Relaxed structures: Pn-3m Cu2O(110) on Fm-3m PbS(110)

3 cells of Cu2O(110) on 3 of PbS(110), with [1-11] along [1-1-2]; the film is strained by −0.9% and −0.9% in the plane and +1.5% along its normal. The learned potential PET-MAD placed the film on the substrate, for up to three pairs of terminations. DFT then relaxed up to 6 Å on each side of the interface, with the rest of the substrate held and the rest of the film rigid, and the same atoms of each slab alone.

The interface (96 Cu, 48 O, 33 Pb and 33 S atoms), relaxed in r2SCAN+rVV10:
210
Lattice="4.2033 5.9444 0 -8.4066 5.9444 0 0 0 60.48" pbc="T T F"
Pb 0.002 0.223 7.362
S -0.003 2.885 7.437
Pb -4.202 6.167 7.362
Pb 0.002 6.167 7.362
S -4.206 8.829 7.437
S -0.003 8.829 7.437
S -6.305 5.978 9.212
S -2.101 5.978 9.212
S 2.102 5.978 9.212
Pb -2.104 3.016 9.28
Pb 2.099 3.016 9.28
Pb -2.104 8.96 9.28
Pb -0.002 0.081 11.582
S 0.002 2.871 11.61
Pb -4.205 6.025 11.582
Pb -0.002 6.025 11.582
S -4.201 8.815 11.61
S 0.002 8.815 11.61
Pb -2.102 2.972 13.605
Pb 2.102 2.972 13.605
S -6.305 5.944 13.605
S -2.102 5.944 13.605
S 2.102 5.944 13.605
Pb -2.102 8.917 13.605
Pb 0 0 15.707
S -4.203 2.972 15.707
S 0 2.972 15.707
Pb -4.203 5.944 15.707
Pb 0 5.944 15.707
S -4.203 8.917 15.707
Pb -2.102 2.972 17.808
Pb 2.102 2.972 17.808
S -6.305 5.944 17.808
S -2.102 5.944 17.808
S 2.102 5.944 17.808
Pb -2.102 8.917 17.808
Pb 0 0 19.91
S -4.203 2.972 19.91
S 0 2.972 19.91
Pb -4.203 5.944 19.91
Pb 0 5.944 19.91
S -4.203 8.917 19.91
Pb -2.102 2.972 22.012
Pb 2.102 2.972 22.012
S -6.305 5.944 22.012
S -2.102 5.944 22.012
S 2.102 5.944 22.012
Pb -2.102 8.917 22.012
S -4.224 3.017 24.038
S 0.024 3.025 24.006
S -4.216 8.963 24.043
Pb -4.212 5.863 24.057
Pb 0.023 5.915 24.105
Pb -4.228 11.84 24.098
Pb -2.034 2.886 26.191
Pb -2.293 8.832 26.24
Pb 2.049 2.958 26.321
S -6.351 5.905 26.328
S -2.108 5.891 26.335
S 2.126 5.904 26.32
S -0.025 8.82 27.982
Pb -4.244 5.631 28.122
S -0.05 2.998 28.201
S -4.264 9.065 28.223
Pb 0.077 5.752 28.406
Pb 0.045 0.159 28.484
Cu -3.332 2.996 29.873
Cu -4.157 7.778 29.913
Cu 2.235 5.642 30.303
O -7.506 7.062 30.798
O -0.433 5.474 31.037
Cu -6.479 8.55 31.119
O -1.917 9.37 31.074
Cu -0.774 1.77 31.16
Cu -5.038 4.866 31.212
Cu -2.185 5.912 31.229
O -3.96 6.367 31.163
O 2.897 4.17 31.29
Cu -3.672 9.796 31.344
O -2.452 2.478 31.421
Cu 0.594 6.95 31.442
Cu -7.213 6.294 32.442
Cu -0.181 4.51 32.572
Cu -1.56 8.472 32.601
Cu -4.393 7.357 32.66
Cu -2.929 3.542 32.819
Cu 2.623 5.236 32.788
O 0.123 3.55 34.121
O -6.954 5.532 34.112
O 2.286 6.449 34.143
O -1.226 7.513 34.141
O -4.779 8.398 34.137
Cu -3.745 9.924 34.14
Cu -0.89 2.024 34.173
Cu 1.872 2.989 34.161
O -3.416 4.58 34.244
Cu -5.188 5.043 34.175
Cu -2.317 6.043 34.196
Cu 0.529 6.985 34.176
Cu -3.017 3.497 35.662
Cu -0.215 4.488 35.664
Cu 2.587 5.479 35.662
Cu -7.22 6.469 35.664
Cu -4.418 7.46 35.662
Cu -1.616 8.451 35.664
O 0.843 1.493 37.185
Cu -0.918 2.008 37.183
O -2.677 2.529 37.185
Cu 1.885 3.003 37.184
O 2.928 4.511 37.185
Cu -5.121 4.984 37.184
O -0.558 5.456 37.185
Cu -2.319 5.971 37.183
O -4.078 6.492 37.185
Cu 0.484 6.966 37.184
O -1.959 9.419 37.185
Cu -3.72 9.934 37.183
Cu -3.017 3.497 38.708
Cu -0.215 4.488 38.706
Cu 2.588 5.478 38.708
Cu -7.22 6.47 38.706
Cu -4.418 7.46 38.708
Cu -1.616 8.451 38.706
Cu -0.917 2.012 40.228
Cu 1.884 2.999 40.227
O 0.126 3.52 40.229
O -3.36 4.466 40.229
Cu -5.121 4.98 40.227
O -6.88 5.502 40.229
Cu -2.318 5.975 40.228
O 2.245 6.447 40.229
Cu 0.483 6.962 40.227
O -1.275 7.483 40.229
O -4.761 8.429 40.229
Cu -3.719 9.938 40.228
Cu -3.017 3.497 41.75
Cu 2.587 5.479 41.75
Cu -4.418 7.46 41.75
Cu -0.215 4.488 41.752
Cu -7.22 6.469 41.752
Cu -1.616 8.451 41.752
O 0.843 1.493 43.273
Cu -0.918 2.008 43.271
O -2.677 2.529 43.273
Cu 1.885 3.003 43.272
O 2.928 4.511 43.273
Cu -5.121 4.984 43.272
O -0.558 5.456 43.273
Cu -2.319 5.971 43.271
O -4.078 6.492 43.273
Cu 0.484 6.966 43.272
O -1.959 9.419 43.273
Cu -3.72 9.934 43.271
Cu -3.017 3.497 44.796
Cu -0.215 4.488 44.794
Cu 2.588 5.478 44.796
Cu -7.22 6.47 44.794
Cu -4.418 7.46 44.796
Cu -1.616 8.451 44.794
Cu -0.917 2.012 46.316
Cu 1.884 2.999 46.315
O 0.126 3.52 46.317
O -3.36 4.466 46.317
Cu -5.121 4.98 46.315
O -6.88 5.502 46.317
Cu -2.318 5.975 46.316
O 2.245 6.447 46.317
Cu 0.483 6.962 46.315
O -1.275 7.483 46.317
O -4.761 8.429 46.317
Cu -3.719 9.938 46.316
Cu -3.017 3.497 47.838
Cu -0.215 4.488 47.84
Cu 2.587 5.479 47.838
Cu -7.22 6.469 47.84
Cu -4.418 7.46 47.838
Cu -1.616 8.451 47.84
O 0.834 1.521 49.322
Cu -0.923 2.064 49.342
Cu 1.86 3.046 49.347
Cu -5.146 5.028 49.347
O -0.567 5.484 49.322
Cu -2.324 6.027 49.342
Cu 0.458 7.009 49.347
O -1.968 9.447 49.322
Cu -3.725 9.99 49.342
O -2.69 2.571 49.377
O 2.914 4.552 49.377
O -4.091 6.533 49.377
Cu -0.171 4.367 50.738
Cu -7.176 6.348 50.738
Cu -1.572 8.33 50.738
Cu -3.048 3.576 50.894
Cu 2.556 5.558 50.894
Cu -4.449 7.539 50.894
Cu -1.089 2.164 52.225
Cu 1.907 3.215 52.225
Cu -5.099 5.197 52.225
Cu -2.49 6.127 52.225
Cu 0.506 7.178 52.225
Cu -3.891 10.089 52.225
O 0.103 3.562 52.415
O -3.41 4.584 52.362
O -6.902 5.544 52.415
O 2.194 6.566 52.362
O -1.298 7.525 52.415
O -4.812 8.547 52.362
Cu -0.492 5.218 53.074
Cu -7.497 7.2 53.074
Cu -1.893 9.181 53.074

The strained slab of Pn-3m Cu2O(110) alone (96 Cu and 48 O atoms), relaxed in r2SCAN+rVV10:
144
Lattice="4.2033 5.9444 0 -8.4066 5.9444 0 0 0 35.84" pbc="T T F"
Cu -0.142 0.17 6.701
Cu -5.692 7.26 6.824
Cu -0.335 8.697 6.82
O 0.846 1.737 6.962
O 2.969 4.653 6.951
O -0.662 5.115 7.088
O -2.81 2.184 7.175
Cu 1.619 3.433 7.206
O -4.071 6.418 7.225
O -2.037 9.366 7.169
Cu -3.837 9.706 7.239
Cu -2.329 5.806 7.327
Cu 0.488 6.503 7.338
Cu -0.968 2.321 7.422
Cu -5.221 4.966 7.451
Cu 2.571 5.414 8.632
Cu -3.003 3.271 8.716
Cu -0.31 4.391 8.713
Cu -7.256 6.767 8.713
Cu -4.247 7.386 8.818
Cu -1.817 8.46 8.793
O -6.896 5.606 10.142
Cu -0.944 1.965 10.172
Cu 1.899 3.012 10.218
O -3.4 4.383 10.166
Cu -5.15 4.984 10.186
Cu -2.357 5.905 10.209
O 2.22 6.384 10.174
Cu 0.447 6.896 10.207
O -1.317 7.428 10.248
O -4.735 8.48 10.236
Cu -3.709 10.011 10.183
O 0.121 3.47 10.257
Cu -3.041 3.494 11.723
Cu -0.238 4.484 11.725
Cu 2.564 5.475 11.723
Cu -7.244 6.466 11.725
Cu -4.442 7.457 11.723
Cu -1.639 8.447 11.725
O 0.82 1.49 13.247
Cu -0.942 2.005 13.245
O -2.7 2.526 13.246
Cu 1.861 2.999 13.246
O 2.904 4.507 13.246
Cu -5.144 4.981 13.246
O -0.581 5.453 13.247
Cu -2.343 5.968 13.245
O -4.101 6.489 13.246
Cu 0.46 6.962 13.246
O -1.982 9.416 13.247
Cu -3.744 9.931 13.245
Cu -3.041 3.494 14.769
Cu -0.238 4.485 14.767
Cu 2.564 5.475 14.769
Cu -7.244 6.466 14.767
Cu -4.442 7.457 14.769
Cu -1.64 8.448 14.767
Cu -0.941 2.009 16.29
Cu 1.861 2.995 16.289
O 0.102 3.517 16.29
O -3.384 4.462 16.291
Cu -5.145 4.977 16.289
O -6.904 5.498 16.29
Cu -2.342 5.971 16.29
O 2.221 6.444 16.291
Cu 0.46 6.958 16.289
O -1.299 7.479 16.29
O -4.785 8.425 16.291
Cu -3.743 9.934 16.29
Cu -3.041 3.494 17.811
Cu -0.238 4.484 17.813
Cu 2.564 5.475 17.811
Cu -7.244 6.466 17.813
Cu -4.442 7.457 17.811
Cu -1.639 8.447 17.813
O 0.82 1.49 19.335
Cu -0.942 2.005 19.333
O -2.7 2.526 19.334
Cu 1.861 2.999 19.334
O 2.904 4.507 19.334
Cu -5.144 4.981 19.334
O -0.581 5.453 19.335
Cu -2.343 5.968 19.333
O -4.101 6.489 19.334
Cu 0.46 6.962 19.334
O -1.982 9.416 19.335
Cu -3.744 9.931 19.333
Cu -3.041 3.494 20.857
Cu -0.238 4.485 20.855
Cu 2.564 5.475 20.857
Cu -7.244 6.466 20.855
Cu -4.442 7.457 20.857
Cu -1.64 8.448 20.855
Cu -0.941 2.009 22.378
Cu 1.861 2.995 22.377
O 0.102 3.517 22.378
O -3.384 4.462 22.379
Cu -5.145 4.977 22.377
O -6.904 5.498 22.378
Cu -2.342 5.971 22.378
O 2.221 6.444 22.379
Cu 0.46 6.958 22.377
O -1.299 7.479 22.378
O -4.785 8.425 22.379
Cu -3.743 9.934 22.378
Cu -3.041 3.494 23.899
Cu -0.238 4.484 23.901
Cu 2.564 5.475 23.899
Cu -7.244 6.466 23.901
Cu -4.442 7.457 23.899
Cu -1.639 8.447 23.901
O 0.811 1.517 25.384
Cu -0.947 2.06 25.404
O -2.714 2.567 25.439
Cu 1.836 3.043 25.409
O 2.891 4.549 25.439
Cu -5.17 5.024 25.409
O -0.59 5.48 25.384
Cu -2.348 6.023 25.404
O -4.115 6.53 25.439
Cu 0.435 7.006 25.409
O -1.992 9.443 25.384
Cu -3.749 9.986 25.404
Cu -0.194 4.363 26.8
Cu -7.2 6.345 26.8
Cu -1.596 8.326 26.8
Cu -3.072 3.573 26.955
Cu 2.533 5.554 26.955
Cu -4.473 7.536 26.955
Cu -1.112 2.16 28.287
Cu 1.883 3.212 28.287
Cu -5.122 5.193 28.287
Cu -2.514 6.123 28.287
Cu 0.482 7.175 28.287
Cu -3.915 10.086 28.287
O -3.434 4.581 28.423
O 2.17 6.562 28.423
O -4.835 8.544 28.423
O 0.08 3.559 28.477
O -6.926 5.54 28.477
O -1.322 7.522 28.477
Cu 0.886 1.252 29.136
Cu -0.516 5.215 29.136
Cu -1.917 9.178 29.136
